Relaxed surfaces of LaCuOS (P4/nmm)

Miller indices refer to the conventional cell with roughly a = 4.0 Å, c = 8.5 Å. A slab's termination, or an adsorbate's site, needn't be the most stable one. Unless it was free, the lattice is the bulk crystal's, which may come from another functional.

A (102) slab (8 Cu, 8 La, 8 O and 8 S atoms), relaxed in r2SCAN:
32
Lattice="3.9793 0 0 0 11.6712 0 0 0 25.8272" pbc="T T F"
O 0.995 3.781 7.76
S 0.995 7.173 8.385
Cu 0.995 9.48 8.35
La 0.995 1.534 8.478
La 2.984 4.71 8.55
S 2.984 10.626 8.601
O 2.984 2.459 9.239
Cu 2.984 8.078 9.332
O 0.995 1.113 10.718
Cu 0.995 6.846 10.707
S 0.995 4.544 11.26
La 0.995 10.471 11.331
La 2.984 2.043 11.629
S 2.984 7.922 11.717
Cu 2.984 5.573 12.149
O 2.984 11.413 12.177
Cu 0.995 4.202 13.679
O 0.995 10.034 13.651
S 0.995 1.853 14.11
La 0.995 7.732 14.199
La 2.984 10.976 14.496
S 2.984 5.231 14.567
Cu 2.984 2.929 15.12
O 2.984 8.662 15.11
Cu 0.995 1.697 16.496
O 0.995 7.316 16.588
S 0.995 10.821 17.226
La 0.995 5.065 17.277
La 2.984 8.242 17.349
S 2.984 2.602 17.442
Cu 2.984 0.295 17.477
O 2.984 5.995 18.067

A (101) slab (6 Cu, 6 La, 6 O and 6 S atoms), relaxed in r2SCAN:
24
Lattice="3.9793 0 0 0 9.4187 0 0 0 25.7979" pbc="T T F"
S 0.995 6.093 7.983
O 0.995 2.528 8.292
La 2.984 3.63 8.729
Cu 2.984 6.795 8.805
La 0.995 0.607 9.67
O 2.984 1.724 10.105
Cu 0.995 6.248 10.303
S 2.984 7.801 10.871
S 0.995 4.315 11.491
Cu 2.984 5.653 11.933
O 0.995 0.925 11.959
La 2.984 2.086 12.524
La 0.995 8.346 13.274
O 2.984 0.088 13.839
Cu 0.995 4.779 13.865
S 2.984 6.117 14.306
S 0.995 2.631 14.927
Cu 2.984 4.184 15.495
O 0.995 8.708 15.693
La 2.984 0.406 16.128
Cu 0.995 3.636 16.992
La 0.995 6.801 17.069
O 2.984 7.903 17.505
S 2.984 4.339 17.814

A (103) slab (10 Cu, 10 La, 10 O and 10 S atoms), relaxed in r2SCAN:
40
Lattice="3.9793 0 0 0 14.6762 0 0 0 26.1737" pbc="T T F"
O 0.995 3.225 7.724
S 2.984 13.19 7.859
La 0.995 0.881 8.088
Cu 2.984 11.109 8.317
La 2.984 3.984 8.653
O 2.984 1.694 9.014
S 0.995 6.387 8.999
Cu 0.995 8.616 9.414
S 2.984 9.654 9.906
Cu 2.984 7.012 10.144
O 0.995 0.16 10.279
La 0.995 12.499 10.342
La 2.984 0.889 11.303
Cu 0.995 5.687 11.259
S 0.995 3.347 11.407
O 2.984 13.181 11.408
Cu 2.984 4.178 12.446
S 2.984 6.568 12.453
O 0.995 11.491 12.506
La 0.995 9.124 12.64
La 2.984 12.247 13.533
S 0.995 0.127 13.721
Cu 0.995 2.516 13.728
O 2.984 9.88 13.668
S 2.984 3.348 14.766
O 0.995 8.189 14.766
Cu 2.984 1.007 14.915
La 0.995 5.805 14.871
La 2.984 8.872 15.832
O 2.984 6.534 15.895
Cu 0.995 14.359 16.029
S 0.995 11.716 16.268
Cu 2.984 12.754 16.76
S 2.984 0.308 17.175
O 0.995 5.001 17.16
La 0.995 2.71 17.521
Cu 0.995 10.262 17.857
La 2.984 5.813 18.085
S 0.995 8.181 18.314
O 2.984 3.469 18.45

A (100) slab (6 Cu, 6 La, 6 O and 6 S atoms), relaxed in r2SCAN:
24
Lattice="3.9793 0 0 0 8.5369 0 0 0 25.5882" pbc="T T F"
O 2.984 4.909 7.656
S 0.995 1.097 7.807
La 0.995 5.971 7.95
Cu 2.984 0.246 8.42
La 2.984 3.263 9.484
O 0.995 4.423 9.637
Cu 0.995 0.425 9.982
S 2.984 7.13 10
O 2.984 4.229 11.7
Cu 2.984 0.106 11.776
S 0.995 1.447 11.931
La 0.995 5.531 11.853
La 2.984 3.006 13.736
S 2.984 7.089 13.658
Cu 0.995 8.431 13.812
O 0.995 4.308 13.888
S 0.995 1.407 15.588
Cu 2.984 8.112 15.606
O 2.984 4.114 15.951
La 0.995 5.274 16.104
Cu 0.995 8.291 17.169
La 2.984 2.566 17.638
S 2.984 7.44 17.782
O 0.995 3.628 17.932
